Relaxed point defects in CdSc2O4 (Pnma)

Each is one defect in a periodic cell, named by the atoms that it adds and removes. Nearby atoms may have rearranged, and its site needn't be the most stable one. Unless it was free, the lattice is the bulk crystal's, which may come from another functional.

O in place of one Cd atom (Cd15O65Sc32, charge -4), loosely relaxed in r2SCAN:
112
Lattice="-9.46 -6.259 0 9.46 -6.259 0 0 -6.259 11.0395" pbc="T T T"
O 1.07 -10.158 0.157
O 1.138 -6.987 0.163
O 1.137 -3.967 0.162
O 1.067 -0.799 0.157
O 4.087 -10.174 0.746
O -5.372 -7.037 0.747
O 3.984 -6.997 0.772
O 3.988 -3.958 0.772
Sc -0.829 -10.185 1.143
Sc -0.752 -7.054 1.121
Sc 8.629 -7.031 1.142
Sc -0.752 -3.898 1.12
Sc -4.156 -8.636 1.235
Sc 5.305 -8.574 1.233
Sc -4.056 -5.475 1.285
Sc 5.329 -5.479 1.268
Cd 2.297 -5.477 1.61
O -2.745 -3.82 1.748
O -2.743 -7.133 1.751
O -2.798 -10.185 1.887
Cd 2.267 -9.812 1.89
Cd -7.194 -7.382 1.886
O 6.662 -7.03 1.888
O -0.235 -8.633 2.311
O -0.244 -2.322 2.316
O -0.23 -11.737 2.371
O -0.256 -5.476 2.353
O 2.759 -11.73 2.987
O 4.491 -8.66 3.149
O 4.393 -5.477 3.125
O -4.963 -8.553 3.152
O -4.353 -5.476 3.306
O 1.887 -6.979 3.731
O 1.888 -3.975 3.731
Cd -2.524 -8.593 3.819
Cd 6.939 -8.614 3.819
Cd -2.314 -11.735 3.854
Cd -2.312 -5.473 3.873
Sc 0.923 -11.733 4.12
O 1.901 -9.856 4.137
O -7.557 -7.355 4.129
Sc -8.952 -8.704 4.225
Sc 0.505 -8.509 4.225
Sc 3.948 -10.28 4.283
Sc -5.595 -10.14 4.31
Sc 3.864 -7.072 4.312
Sc -5.511 -6.931 4.282
Sc 0.644 -5.477 4.256
O -0.842 -13.348 4.653
O -0.846 -10.121 4.652
O -0.863 -6.994 4.714
O -0.861 -3.957 4.715
O -3.609 -10.182 5.213
O 5.851 -7.03 5.212
O 5.877 -10.12 5.326
O -3.582 -7.09 5.327
O -5.905 -11.735 5.809
O 3.588 -11.736 5.818
O -5.871 -8.643 5.855
O 3.589 -8.567 5.858
O 0.7 -14.918 6.339
O 0.772 -11.735 6.253
O 0.697 -8.552 6.339
O 0.732 -5.475 6.347
Sc -3.945 -11.737 6.635
Sc -0.643 -13.297 6.715
Sc 5.516 -11.736 6.7
Sc -0.644 -10.175 6.715
Sc -3.96 -8.609 6.697
Sc 5.5 -8.604 6.698
Sc 8.79 -10.165 6.821
Sc -0.671 -7.044 6.82
Cd 2.369 -13.331 7.082
Cd 2.368 -10.14 7.08
Cd -7.084 -10.177 7.16
Cd 2.374 -7.036 7.16
O -1.93 -11.736 7.344
O -1.948 -14.843 7.427
O -1.948 -8.626 7.426
O 7.497 -11.734 7.462
O -4.409 -13.269 7.91
O 4.995 -13.3 7.913
O -4.412 -10.202 7.907
O 4.995 -10.171 7.913
O 0.266 -16.433 8.632
O 0.283 -13.312 8.565
O 0.282 -10.162 8.564
O 0.264 -7.038 8.632
O 2.803 -14.893 9.097
O -6.656 -11.735 9.105
O 2.788 -11.735 9.075
O 2.803 -8.576 9.099
Cd -2.31 -13.303 9.345
Cd -2.31 -10.169 9.343
Cd 7.108 -10.17 9.373
Cd -2.351 -7.042 9.372
Sc -5.329 -13.29 9.732
Sc 4.056 -13.296 9.748
Sc -5.33 -10.179 9.731
Sc 4.056 -10.176 9.747
Sc 0.785 -11.737 9.786
Sc 0.822 -14.838 9.853
Sc -8.645 -11.737 9.857
Sc 0.821 -8.634 9.851
O -3.962 -14.894 10.176
O -3.915 -11.733 10.18
O 5.503 -11.736 10.189
O -3.962 -8.577 10.175
O -1.158 -14.87 10.701
O -1.169 -11.736 10.696
O 8.274 -11.736 10.735
O -1.16 -8.602 10.7

O in place of one Cd atom (Cd15O65Sc32, charge -1, atomic moments summing to 0.9 μB), relaxed in r2SCAN:
112
Lattice="-9.46 -6.259 0 9.46 -6.259 0 0 -6.259 11.0395" pbc="T T T"
O 1.066 -10.097 0.199
O 1.134 -7.05 0.245
O 1.15 -3.924 0.221
O 1.088 -0.849 0.19
O 4.005 -10.117 0.76
O -5.488 -7.099 0.781
O 3.939 -7.048 0.808
O 3.932 -3.924 0.817
Sc 8.651 -7.064 1.129
Sc -0.85 -7.036 1.117
Sc -0.798 -3.924 1.136
Sc -0.801 -10.186 1.176
Sc 5.393 -8.626 1.249
Sc -4.11 -8.622 1.256
Sc -4.278 -5.483 1.306
Sc 5.342 -5.487 1.276
Cd 2.377 -8.656 1.453
Cd 2.289 -5.416 1.633
Cd -7.172 -8.304 1.674
O -2.828 -10.185 1.834
O -2.834 -7.014 1.83
O 6.652 -7.071 1.851
O -2.784 -3.922 1.887
O -0.246 -5.493 2.332
O -0.221 -2.36 2.335
O -0.504 -11.789 2.398
O -0.477 -8.572 2.378
O 1.642 -10.2 2.952
O 4.499 -8.637 3.149
O -4.949 -8.603 3.165
O 4.502 -5.503 3.163
O -4.844 -5.493 3.255
O 1.933 -7.08 3.618
O 1.953 -3.961 3.624
O -7.509 -7.124 3.721
Cd -2.425 -11.755 3.828
Cd -2.451 -8.624 3.82
Cd 7.067 -8.615 3.832
Cd -2.417 -5.517 3.792
Sc 0.645 -11.796 4.108
Sc -8.816 -8.663 4.232
Sc 0.577 -8.612 4.167
Sc 0.635 -5.509 4.212
Sc -5.527 -10.184 4.331
Sc 3.92 -7.074 4.339
O 2.02 -10.159 4.38
Sc 4.12 -10.183 4.397
Sc -5.525 -7.046 4.374
O -0.758 -13.353 4.659
O -0.779 -10.197 4.658
O -0.778 -7.046 4.678
O -0.778 -3.95 4.667
O -3.563 -10.19 5.234
O 5.916 -7.062 5.236
O 5.971 -10.174 5.307
O -3.535 -7.071 5.27
O -5.875 -11.759 5.807
O -5.867 -8.636 5.824
O 3.647 -11.766 5.867
O 3.652 -8.599 5.859
O 0.771 -14.909 6.318
O 0.767 -11.786 6.266
O 0.758 -8.595 6.303
O 0.775 -5.496 6.301
Sc -3.911 -11.753 6.671
Sc 5.576 -11.767 6.732
Sc -0.608 -10.204 6.738
Sc -3.902 -8.626 6.69
Sc 5.571 -8.609 6.738
Sc -0.625 -13.31 6.75
Sc 8.828 -10.202 6.777
Sc -0.62 -7.066 6.782
Cd 2.405 -10.193 7.124
Cd 2.399 -13.317 7.161
Cd -7.052 -10.201 7.178
Cd 2.401 -7.065 7.168
O -1.893 -14.883 7.429
O -1.916 -11.75 7.382
O -1.904 -8.639 7.406
O -1.903 -5.502 7.448
O -4.376 -13.293 7.934
O 5.061 -13.331 7.925
O -4.395 -10.195 7.91
O 5.061 -10.189 7.935
O 0.322 -16.471 8.613
O 0.301 -13.29 8.59
O 0.328 -10.201 8.576
O 0.314 -7.033 8.624
O 2.801 -14.87 9.121
O 2.815 -11.751 9.11
O -6.638 -11.741 9.101
O 2.808 -8.612 9.092
Cd -2.328 -10.187 9.335
Cd -2.343 -13.293 9.351
Cd 7.13 -10.186 9.375
Cd -2.311 -7.053 9.356
Sc 4.108 -13.311 9.748
Sc -5.343 -10.176 9.743
Sc 0.766 -14.867 9.791
Sc -5.36 -13.312 9.751
Sc 0.816 -11.742 9.823
Sc 4.086 -10.178 9.761
Sc 0.8 -8.634 9.811
Sc -8.591 -11.746 9.911
O -3.968 -14.892 10.207
O -3.976 -11.748 10.24
O 5.5 -11.747 10.228
O -3.94 -8.593 10.198
O -1.188 -14.855 10.695
O -1.153 -11.732 10.689
O 8.32 -11.743 10.726
O -1.176 -8.645 10.704

O in place of one Sc atom (Cd16O65Sc31, charge +1, atomic moments summing to 1.7 μB), loosely relaxed in r2SCAN:
112
Lattice="-9.46 -6.259 0 9.46 -6.259 0 0 -6.259 11.0395" pbc="T T T"
O 1.15 -10.172 0.255
O -8.311 -7.045 0.255
O 1.125 -7.223 0.432
O 1.122 -3.734 0.432
O 3.948 -10.178 0.822
O -5.511 -7.036 0.821
O 3.95 -7.03 0.789
O 3.948 -3.925 0.788
Sc -0.813 -10.181 1.164
Sc -0.788 -7.079 1.227
Sc 8.646 -7.037 1.164
Cd 2.21 -5.477 1.213
Sc -0.79 -3.879 1.229
Sc -4.098 -8.612 1.267
Sc 5.362 -8.603 1.266
Sc -4.087 -5.477 1.307
Sc 5.334 -5.477 1.283
Cd 2.315 -11.736 1.631
Cd -7.095 -8.599 1.743
Cd 2.366 -8.613 1.744
O -2.798 -10.176 1.859
O -2.804 -7.05 1.917
O 6.661 -7.039 1.859
O -2.804 -3.906 1.918
O -0.231 -11.738 2.34
O -0.364 -8.645 2.444
O -0.264 -5.479 2.393
O -0.365 -2.314 2.445
O -4.991 -8.613 3.133
O 4.471 -8.6 3.134
O -5.001 -5.477 3.139
O 4.569 -5.477 3.192
O 1.94 -10.168 3.623
O -7.518 -7.05 3.621
O 1.942 -7.087 3.683
O 1.94 -3.873 3.683
Cd -2.469 -11.737 3.831
Cd -2.417 -8.604 3.834
Cd 7.043 -8.611 3.835
Cd -2.354 -5.479 3.882
Sc 0.647 -11.741 4.197
Sc 0.701 -5.483 4.233
Sc -5.529 -10.177 4.337
Sc 3.954 -10.172 4.34
Sc -8.831 -8.61 4.262
Sc 0.628 -8.606 4.262
Sc -5.506 -7.04 4.34
Sc 3.933 -7.035 4.338
O -0.795 -13.271 4.678
O -0.794 -10.207 4.677
O -0.729 -7.051 4.742
O -0.726 -3.909 4.742
O 5.918 -10.167 5.235
O -3.543 -7.049 5.235
O -3.55 -10.165 5.266
O 5.91 -7.049 5.267
O -5.888 -11.736 5.795
O 3.614 -11.736 5.794
O -5.869 -8.597 5.816
O 3.592 -8.618 5.817
O 0.753 -11.738 6.313
O 0.761 -14.763 6.401
O 0.76 -8.717 6.402
O 0.807 -5.48 6.368
Sc -0.695 -13.266 6.683
Sc -3.962 -11.737 6.701
Sc 5.574 -11.736 6.697
Sc -0.698 -10.214 6.682
Sc -3.912 -8.616 6.688
Sc 5.55 -8.6 6.688
Sc 8.856 -10.167 6.827
Sc -0.604 -7.056 6.827
Cd 2.452 -13.272 7.153
Cd -7.036 -10.158 7.184
Cd 2.451 -10.204 7.153
Cd 2.424 -7.06 7.183
O -1.958 -11.74 7.417
O -1.882 -5.481 7.417
O -1.89 -14.813 7.454
O -1.891 -8.665 7.455
O -4.478 -13.307 7.916
O 5.13 -13.312 7.918
O -4.479 -10.167 7.916
O 5.131 -10.162 7.92
O 0.294 -16.371 8.672
O 0.232 -12.916 8.746
O 0.231 -10.56 8.746
O 0.293 -7.105 8.672
O 2.952 -11.735 8.912
O 2.77 -14.828 9.12
O 2.77 -8.642 9.12
O -6.661 -11.736 9.15
Cd -2.405 -13.348 9.336
Cd -2.406 -10.126 9.337
O 0.603 -11.738 9.389
Cd 7.146 -10.179 9.384
Cd -2.315 -7.037 9.384
Sc 4.123 -13.287 9.718
Sc 4.123 -10.183 9.718
Sc -5.396 -13.319 9.773
Sc -8.673 -11.739 9.823
Sc -5.397 -10.151 9.774
Sc 0.845 -14.842 9.97
Sc 0.842 -8.634 9.97
O -3.98 -14.858 10.224
O -3.945 -11.736 10.237
O 5.512 -11.736 10.228
O -3.98 -8.613 10.224
O -1.155 -14.836 10.725
O 8.307 -11.738 10.739
O -1.157 -8.64 10.725
O -1.47 -11.738 10.825

O in place of one Sc atom (Cd16O65Sc31, charge -1), loosely relaxed in r2SCAN:
112
Lattice="-9.46 -6.259 0 9.46 -6.259 0 0 -6.259 11.0395" pbc="T T T"
O 1.129 -10.174 0.234
O -8.356 -7.061 0.218
O 1.168 -7.036 0.241
O 1.14 -3.891 0.238
O 3.955 -10.147 0.842
O -5.473 -7.093 0.818
O 3.926 -7.068 0.866
O 3.926 -3.919 0.862
Sc -0.829 -10.16 1.123
Sc 8.62 -7.023 1.125
Sc -0.793 -7.025 1.163
Sc -0.814 -3.893 1.165
Sc -4.077 -8.609 1.296
Sc 5.358 -8.63 1.283
Sc -4.225 -5.487 1.313
Sc 5.356 -5.497 1.313
Cd -7.124 -8.592 1.498
Cd 2.306 -8.63 1.606
Cd 2.299 -5.485 1.695
O -2.798 -10.198 1.819
O 6.649 -7.051 1.819
O -2.779 -7.017 1.851
O -2.793 -3.954 1.857
Cd 1.858 -11.735 2.164
O -0.391 -11.727 2.294
O -0.264 -8.598 2.322
O -0.189 -5.45 2.32
O -0.399 -2.302 2.435
O 4.673 -8.605 3.237
O -4.911 -5.486 3.239
O 4.49 -5.481 3.171
O -4.748 -8.633 3.252
O -7.303 -7.355 3.334
O 2.09 -9.937 3.48
O 1.967 -7.004 3.651
O 1.951 -3.925 3.688
Cd -2.181 -11.573 3.825
Cd 7.009 -8.624 3.807
Cd -2.468 -8.505 3.879
Cd -2.445 -5.44 3.86
Sc 0.616 -8.692 4.186
Sc -8.74 -8.556 4.191
Sc 0.632 -5.477 4.218
Sc -5.529 -7.069 4.347
Sc 3.959 -7.046 4.343
Sc -5.496 -10.185 4.361
Sc 3.929 -10.163 4.362
O -0.945 -9.922 4.745
O -0.799 -6.967 4.663
O -0.785 -3.851 4.674
O -0.673 -13.04 4.812
O 0.618 -12.283 4.909
O -3.595 -10.204 5.338
O 5.897 -10.194 5.307
O 6.043 -7.06 5.285
O -3.589 -7.038 5.325
O -5.853 -11.777 5.833
O 3.511 -11.743 5.832
O -5.915 -8.624 5.834
O 3.605 -8.591 5.83
O 0.72 -14.815 6.297
O 0.677 -11.795 6.282
O 0.773 -8.595 6.29
O 0.765 -5.454 6.304
Sc -3.908 -11.749 6.714
Sc 5.508 -11.744 6.722
Sc -0.708 -10.102 6.744
Sc -3.952 -8.625 6.733
Sc 5.541 -8.616 6.714
Sc 8.835 -10.179 6.762
Sc -0.634 -7.023 6.751
Sc -0.72 -13.365 6.949
Cd 2.429 -13.337 7.217
Cd -7.062 -10.189 7.188
Cd 2.431 -10.126 7.196
Cd 2.391 -7.035 7.165
O 7.526 -11.734 7.413
O -1.933 -14.91 7.495
O -1.917 -11.719 7.498
O -1.935 -8.577 7.457
O -4.409 -13.321 7.949
O 4.983 -13.308 7.942
O 4.981 -10.174 7.93
O -4.435 -10.188 7.957
O 0.416 -10.215 8.512
O 0.352 -16.427 8.592
O 0.351 -13.287 8.616
O 0.333 -7.033 8.58
O 2.797 -14.871 9.148
O -6.651 -11.749 9.116
O 2.808 -11.751 9.152
O 2.798 -8.615 9.161
Cd -2.379 -10.188 9.395
Cd 7.111 -10.181 9.361
Cd -2.356 -7.043 9.354
Cd -2.406 -13.288 9.478
Sc -5.387 -13.314 9.779
Sc 4.084 -13.309 9.805
Sc -5.389 -10.183 9.798
Sc 4.091 -10.188 9.795
Sc 0.767 -8.606 9.791
Sc 0.799 -14.881 9.853
Sc -8.634 -11.742 9.862
Sc 0.816 -11.724 9.862
O -3.963 -14.905 10.239
O -3.972 -8.603 10.235
O -3.992 -11.74 10.257
O 5.467 -11.749 10.253
O -1.163 -14.83 10.702
O -1.141 -11.718 10.715
O 8.285 -11.732 10.651
O -1.169 -8.638 10.691

O in place of one Sc atom (Cd16O65Sc31, charge -3), loosely relaxed in r2SCAN:
112
Lattice="-9.46 -6.259 0 9.46 -6.259 0 0 -6.259 11.0395" pbc="T T T"
O 1.127 -10.174 0.262
O -8.334 -7.033 0.264
O 1.153 -7.032 0.252
O 1.152 -3.918 0.253
O 3.994 -10.132 0.771
O -5.464 -7.083 0.769
O 3.945 -7.069 0.8
O 3.945 -3.885 0.8
Sc -0.841 -10.169 1.153
Sc -4.069 -8.599 1.221
Sc 5.388 -8.618 1.223
Sc -0.805 -7.035 1.157
Sc 8.617 -7.036 1.153
Sc -0.804 -3.92 1.159
Sc -4.198 -5.477 1.258
Sc 5.383 -5.478 1.314
Cd -7.129 -8.59 1.585
Cd 2.328 -8.62 1.586
Cd 2.3 -5.478 1.662
O -2.816 -10.167 1.77
O 6.643 -7.048 1.775
O -2.792 -7.016 1.856
O -2.793 -3.941 1.855
Cd 1.843 -11.735 2.176
O -0.28 -8.604 2.337
O -0.291 -2.346 2.337
O -0.397 -11.732 2.354
O -0.246 -5.477 2.362
O -4.951 -5.478 3.14
O 4.366 -5.479 3.07
O -4.809 -8.624 3.158
O 4.649 -8.591 3.159
O 2.087 -9.924 3.444
O -7.374 -7.288 3.444
O 1.942 -7.036 3.617
O 1.944 -3.92 3.613
Cd -2.507 -8.555 3.797
Cd 6.952 -8.635 3.796
Cd -2.367 -5.466 3.821
Cd -1.869 -11.728 4.061
Sc 0.607 -8.678 4.192
Sc -8.853 -8.537 4.185
Sc 0.672 -5.477 4.24
Sc -5.517 -10.18 4.3
Sc 3.938 -10.164 4.295
Sc -5.523 -7.051 4.293
Sc 3.94 -7.036 4.303
O -0.731 -6.988 4.698
O -0.728 -3.959 4.696
O -1 -13.639 4.75
O -1.013 -9.816 4.75
O 5.918 -10.183 5.243
O -3.547 -7.027 5.244
O -3.634 -10.211 5.263
O 5.828 -7.004 5.259
O 0.44 -11.691 5.643
O 3.605 -11.736 5.727
O -5.916 -11.738 5.776
O -5.853 -8.619 5.757
O 3.604 -8.599 5.761
O 0.832 -14.832 6.335
O 0.833 -8.635 6.344
O 0.799 -5.473 6.351
Sc -3.933 -11.737 6.647
Sc -0.555 -13.275 6.738
Sc 5.541 -11.736 6.652
Sc -0.575 -10.163 6.747
Sc -3.891 -8.634 6.655
Sc 5.571 -8.58 6.655
Sc 8.843 -10.151 6.762
Sc -0.616 -7.036 6.762
O 1.071 -11.761 6.986
Cd 2.603 -13.403 7.168
Cd -7.043 -10.194 7.154
Cd 2.591 -10.092 7.164
Cd 2.418 -7.031 7.156
O -1.922 -11.73 7.343
O -1.927 -14.882 7.404
O 7.529 -11.729 7.404
O -1.929 -8.573 7.404
O -4.475 -13.313 7.885
O 4.944 -13.3 7.859
O -4.475 -10.159 7.886
O 4.942 -10.171 7.858
O 0.292 -16.436 8.629
O 0.289 -7.031 8.634
O 0.049 -13.351 8.758
O 0.054 -10.117 8.755
O 2.774 -14.85 9.132
O -6.655 -11.734 9.109
O 2.774 -8.617 9.129
O 2.776 -11.734 9.194
Cd -2.292 -13.302 9.328
Cd -2.297 -10.18 9.342
Cd 7.148 -10.174 9.347
Cd -2.312 -7.044 9.346
Sc -5.356 -13.301 9.739
Sc -5.357 -10.167 9.741
Sc 4.095 -13.29 9.77
Sc 0.754 -11.736 9.808
Sc 4.093 -10.179 9.767
Sc 0.766 -14.876 9.859
Sc -8.632 -11.731 9.886
Sc 0.769 -8.593 9.861
O -3.948 -14.885 10.157
O -3.96 -11.736 10.181
O 5.479 -11.734 10.21
O -3.946 -8.586 10.16
O 8.292 -11.734 10.682
O -1.195 -14.876 10.76
O -1.175 -11.735 10.773
O -1.193 -8.594 10.761

O in place of one Sc atom (Cd16O65Sc31, charge -5), loosely relaxed in r2SCAN:
112
Lattice="-9.46 -6.259 0 9.46 -6.259 0 0 -6.259 11.0395" pbc="T T T"
O 1.077 -10.146 0.213
O -8.362 -7.09 0.244
O 1.161 -7.047 0.196
O 1.167 -3.873 0.241
O 4.074 -10.136 0.692
O -5.408 -7.135 0.708
O 3.979 -7.101 0.766
O 3.978 -3.896 0.771
Sc -0.764 -3.925 1.123
Sc -0.786 -10.167 1.221
Sc 5.465 -8.654 1.183
Sc -4.003 -8.639 1.171
Sc -0.743 -7.041 1.157
Sc 8.658 -7.035 1.181
Sc -4.207 -5.495 1.219
Sc 5.4 -5.501 1.26
Cd 2.373 -8.688 1.411
Cd -7.096 -8.476 1.544
Cd 2.286 -5.46 1.558
O -2.809 -10.207 1.778
O 6.654 -7.059 1.751
O -2.767 -7.027 1.789
O -2.763 -3.991 1.794
O -0.196 -5.471 2.35
O -0.53 -11.745 2.446
O -0.269 -8.588 2.409
O -0.369 -2.343 2.437
O 4.38 -5.502 3.02
O -4.764 -8.658 3.102
O 4.774 -8.606 3.137
O -4.805 -5.499 3.142
O 2.218 -9.827 3.207
O -7.323 -7.395 3.515
O 1.935 -3.951 3.62
Cd 1.173 -11.765 3.727
O 1.954 -7.024 3.701
Cd -2.41 -8.465 3.751
Cd 7.077 -8.527 3.826
Cd -2.381 -5.394 3.772
Cd -2.106 -11.644 4.081
Sc 3.937 -10.163 4.216
Sc -5.42 -7.088 4.234
Sc 3.951 -7.069 4.242
Sc 0.663 -5.521 4.248
Sc -5.521 -10.202 4.253
Sc 0.737 -8.747 4.293
Sc -8.824 -8.624 4.252
O -0.803 -6.911 4.696
O -0.765 -3.902 4.702
O -0.683 -13.325 4.817
O -1.065 -9.787 4.794
O -3.663 -10.254 5.218
O 5.916 -10.196 5.23
O 5.923 -7.03 5.207
O -3.53 -7.074 5.254
O 1.233 -10.459 5.389
O 3.636 -11.819 5.626
O -5.888 -11.778 5.727
O -5.854 -8.661 5.707
O 3.616 -8.605 5.678
O 0.812 -14.921 6.395
O 0.781 -5.43 6.366
O 0.771 -8.344 6.454
Sc -3.918 -11.76 6.629
Sc 5.516 -11.765 6.625
Sc -3.885 -8.661 6.625
Sc 5.524 -8.633 6.622
Sc -0.354 -10.216 6.678
Sc 8.812 -10.188 6.787
Sc -0.698 -7.037 6.78
Sc -0.612 -13.334 6.874
Cd 2.557 -13.395 7.038
Cd -7.021 -10.214 7.125
Cd 2.567 -10.243 7.103
Cd 2.441 -7.038 7.098
O -1.904 -11.696 7.214
O -1.988 -14.921 7.338
O 0.906 -11.989 7.332
O 7.448 -11.697 7.427
O -1.985 -8.565 7.43
O -4.537 -13.333 7.823
O 4.835 -13.328 7.792
O -4.523 -10.199 7.829
O 4.81 -10.205 7.787
O 0.152 -16.478 8.688
O -0.003 -10.066 8.733
O 0.104 -6.985 8.729
O -0.24 -13.496 8.889
O 2.74 -14.887 9.127
O -6.686 -11.75 9.099
O 2.752 -8.618 9.12
O 2.797 -11.745 9.304
Cd -2.269 -10.169 9.264
Cd 7.2 -10.204 9.384
Cd -2.265 -7.054 9.38
Cd -2.373 -13.324 9.462
Sc 0.711 -11.793 9.559
Sc -5.395 -13.323 9.693
Sc 4.086 -13.31 9.727
Sc -5.349 -10.181 9.696
Sc 4.07 -10.199 9.745
Sc 0.752 -8.584 9.844
Sc 0.736 -14.929 9.866
Sc -8.641 -11.751 9.954
O -3.94 -14.923 10.083
O -3.955 -11.766 10.112
O 5.506 -11.754 10.15
O -3.926 -8.6 10.086
O -1.144 -11.716 10.751
O 8.293 -11.74 10.786
O -1.21 -8.607 10.815
O -1.247 -14.916 10.877

O in place of one Sc atom (Cd16O65Sc31, charge +2, atomic moments summing to 0.9 μB), loosely relaxed in r2SCAN:
112
Lattice="-9.46 -6.259 0 9.46 -6.259 0 0 -6.259 11.0395" pbc="T T T"
O 1.157 -10.156 0.248
O -8.304 -7.061 0.247
O 1.128 -7.215 0.449
O 1.127 -3.739 0.448
O 3.932 -10.162 0.828
O -5.529 -7.053 0.827
O 3.92 -7.006 0.762
Cd 2.3 -5.476 0.793
O 3.919 -3.949 0.762
Sc -0.801 -10.175 1.177
Sc -0.81 -7.072 1.246
Sc 8.658 -7.043 1.176
Sc -0.809 -3.884 1.247
Sc -4.095 -8.596 1.278
Sc 5.366 -8.619 1.281
Sc -4.132 -5.48 1.304
Sc 5.379 -5.478 1.284
Cd 2.305 -11.735 1.646
O -2.796 -10.163 1.845
Cd -7.105 -8.607 1.788
Cd 2.356 -8.604 1.79
O 6.665 -7.051 1.847
O -2.818 -7.045 1.883
O -2.818 -3.912 1.883
O -0.212 -11.738 2.339
O -0.346 -8.634 2.446
O -0.339 -5.478 2.423
O -0.346 -2.323 2.447
O -4.986 -8.621 3.128
O 4.474 -8.593 3.129
O -5.009 -5.477 3.143
O 4.619 -5.478 3.192
O 1.942 -10.17 3.628
O -7.52 -7.047 3.629
O 1.944 -7.104 3.723
O 1.947 -3.855 3.72
Cd -2.411 -8.607 3.849
Cd -2.472 -11.737 3.855
Cd 7.049 -8.609 3.85
Cd -2.347 -5.479 3.886
Sc 0.649 -11.737 4.208
Sc 0.719 -5.476 4.213
Sc -5.523 -10.186 4.334
Sc 3.952 -10.168 4.342
Sc -8.828 -8.616 4.285
Sc 0.631 -8.609 4.286
Sc -5.507 -7.045 4.342
Sc 3.938 -7.028 4.336
O -0.8 -13.269 4.678
O -0.804 -10.209 4.677
O -0.727 -7.06 4.746
O -0.73 -3.899 4.747
O 5.923 -10.166 5.222
O -3.536 -7.049 5.221
O -3.54 -10.167 5.284
O 5.92 -7.049 5.283
O -5.882 -11.737 5.795
O 3.614 -11.737 5.796
O -5.862 -8.597 5.815
O 3.598 -8.618 5.815
O 0.741 -11.739 6.327
O 0.757 -14.753 6.424
O 0.756 -8.725 6.425
O 0.811 -5.481 6.365
Sc -0.714 -13.272 6.682
Sc -3.969 -11.738 6.715
Sc 5.595 -11.737 6.674
Sc -0.716 -10.207 6.681
Sc -3.908 -8.619 6.686
Sc 5.554 -8.595 6.687
Sc 8.856 -10.169 6.818
Sc -0.605 -7.052 6.82
Cd 2.453 -13.265 7.151
Cd -7.031 -10.155 7.166
Cd 2.452 -10.212 7.15
Cd 2.43 -7.062 7.166
O -1.96 -11.739 7.432
O -1.879 -5.479 7.423
O -1.894 -14.821 7.476
O -1.895 -8.656 7.476
O -4.481 -13.314 7.927
O 5.122 -13.304 7.894
O -4.481 -10.16 7.927
O 5.123 -10.17 7.893
O 0.288 -16.375 8.676
O 0.288 -7.1 8.677
O 0.217 -12.897 8.761
O 0.216 -10.578 8.76
O 2.936 -11.737 9.002
O 2.771 -14.814 9.116
O -6.675 -11.736 9.142
O 2.77 -8.659 9.115
Cd -2.422 -13.337 9.356
O 0.451 -11.737 9.45
Cd 7.166 -10.177 9.384
Cd -2.422 -10.137 9.354
Cd -2.295 -7.038 9.384
Sc 4.161 -13.28 9.67
Sc 4.161 -10.193 9.669
Sc -5.414 -13.308 9.775
Sc -8.671 -11.738 9.826
Sc -5.414 -10.165 9.777
Sc 0.844 -14.87 9.949
Sc 0.844 -8.606 9.947
O -3.976 -14.863 10.235
O -3.982 -11.735 10.239
O 5.545 -11.736 10.226
O -3.974 -8.608 10.237
O -1.134 -14.82 10.733
O -1.135 -8.657 10.731
O -1.384 -11.737 10.797
O 8.314 -11.738 10.75
